Relaxed structures: Fm-3m Co2MnSn(111) on P4/mbm YB4(100)

2 cells of Co2MnSn(111) on 1 of YB4(100), with [10-1] along [001]; the film is strained by −2.4% and −4.4% in the plane and +3.7% along its normal. The learned potential PET-MAD placed the film on the substrate, for up to three pairs of terminations. DFT then relaxed up to 6 Å on each side of the interface, with the rest of the substrate held and the rest of the film rigid, and the same atoms of each slab alone.

The interface (32 B, 16 Co, 8 Mn, 8 Sn and 8 Y atoms), relaxed in r2SCAN+rVV10:
72
Lattice="4.0133 0 0 0 7.0959 0 0 0 40.96" pbc="T T F"
Y 4.008 1.333 6.68
B 2.003 3.116 6.659
B 2.005 4.752 7.489
B 2.007 6.424 7.454
B 0.814 3.529 7.837
B 3.195 3.53 7.838
B 2.003 2.279 8.23
B 2.002 0.596 8.515
B 2.005 3.784 9.126
Y 4.012 5.738 9.137
Y 4.012 2.272 10.134
B 2.007 0.262 10.209
B 2.007 4.177 10.802
B 2.006 5.851 11.172
B 0.811 0.001 11.433
B 3.203 0 11.434
B 2.007 1.249 11.707
B 2.007 2.929 12.052
Y 0 4.841 12.727
B 2.007 6.823 12.682
Y 0 1.293 13.688
B 2.007 3.275 13.733
B 2.007 6.477 14.363
B 2.007 4.794 14.701
B 0.815 3.547 14.973
B 3.199 3.547 14.973
B 2.007 2.3 15.248
B 2.007 0.616 15.617
B 2.007 3.823 16.202
Y 0 5.801 16.309
B 2.006 0.261 17.322
Y 4.013 2.218 17.265
B 2.006 4.184 17.855
B 2.006 5.864 18.232
B 0.817 0.008 18.63
B 3.195 0.008 18.63
B 2.006 1.272 18.858
B 2.006 2.958 19.027
Y 4.013 4.731 19.711
B 2.006 6.768 19.865
Co 4.012 0.199 20.821
Co 2.005 3.189 21.017
Mn 2.005 5.909 21.842
Mn 4.011 2.361 22.055
Co 2.005 1.162 22.649
Co 4.012 4.715 22.611
Sn 2.005 3.531 23.635
Sn 4.011 7.056 23.561
Co 4.011 2.307 24.542
Co 2.005 5.881 24.487
Mn 2.005 1.124 25.358
Mn 4.011 4.693 25.36
Co 2.005 3.498 26.212
Co 4.011 7.042 26.198
Sn 4.011 2.299 27.108
Sn 2.005 5.847 27.108
Co 2.005 1.116 27.997
Co 4.011 4.664 27.997
Mn 2.005 3.482 28.885
Mn 4.011 7.03 28.885
Co 4.011 2.299 29.774
Co 2.005 5.847 29.774
Sn 2.005 1.116 30.662
Sn 4.011 4.664 30.662
Co 2.005 3.482 31.551
Co 4.011 7.03 31.551
Mn 4.011 2.299 32.439
Mn 2.005 5.847 32.439
Co 2.005 1.116 33.328
Co 4.011 4.664 33.328
Sn 2.005 3.482 34.217
Sn 4.011 7.03 34.217

The strained slab of Fm-3m Co2MnSn(111) alone (16 Co, 8 Mn and 8 Sn atoms), relaxed in r2SCAN+rVV10:
32
Lattice="4.0133 0 0 0 7.0959 0 0 0 26.88" pbc="T T F"
Co 4.006 0.062 6.961
Co 1.999 3.61 6.961
Mn 4.006 2.408 7.81
Mn 1.999 5.956 7.81
Co 1.999 1.218 8.47
Co 4.006 4.766 8.47
Sn 4.006 0.026 9.501
Sn 1.999 3.574 9.501
Co 4.006 2.377 10.408
Co 1.999 5.925 10.408
Mn 1.999 1.188 11.244
Mn 4.006 4.736 11.244
Co 1.999 3.547 12.096
Co 4.006 7.095 12.096
Sn 4.006 2.348 12.996
Sn 1.999 5.896 12.996
Co 1.999 1.165 13.884
Co 4.006 4.713 13.884
Mn 1.999 3.53 14.773
Mn 4.006 7.079 14.773
Co 4.006 2.348 15.661
Co 1.999 5.896 15.661
Sn 1.999 1.165 16.55
Sn 4.006 4.713 16.55
Co 1.999 3.53 17.439
Co 4.006 7.079 17.439
Mn 4.006 2.348 18.327
Mn 1.999 5.896 18.327
Co 1.999 1.165 19.216
Co 4.006 4.713 19.216
Sn 1.999 3.53 20.104
Sn 4.006 7.079 20.104
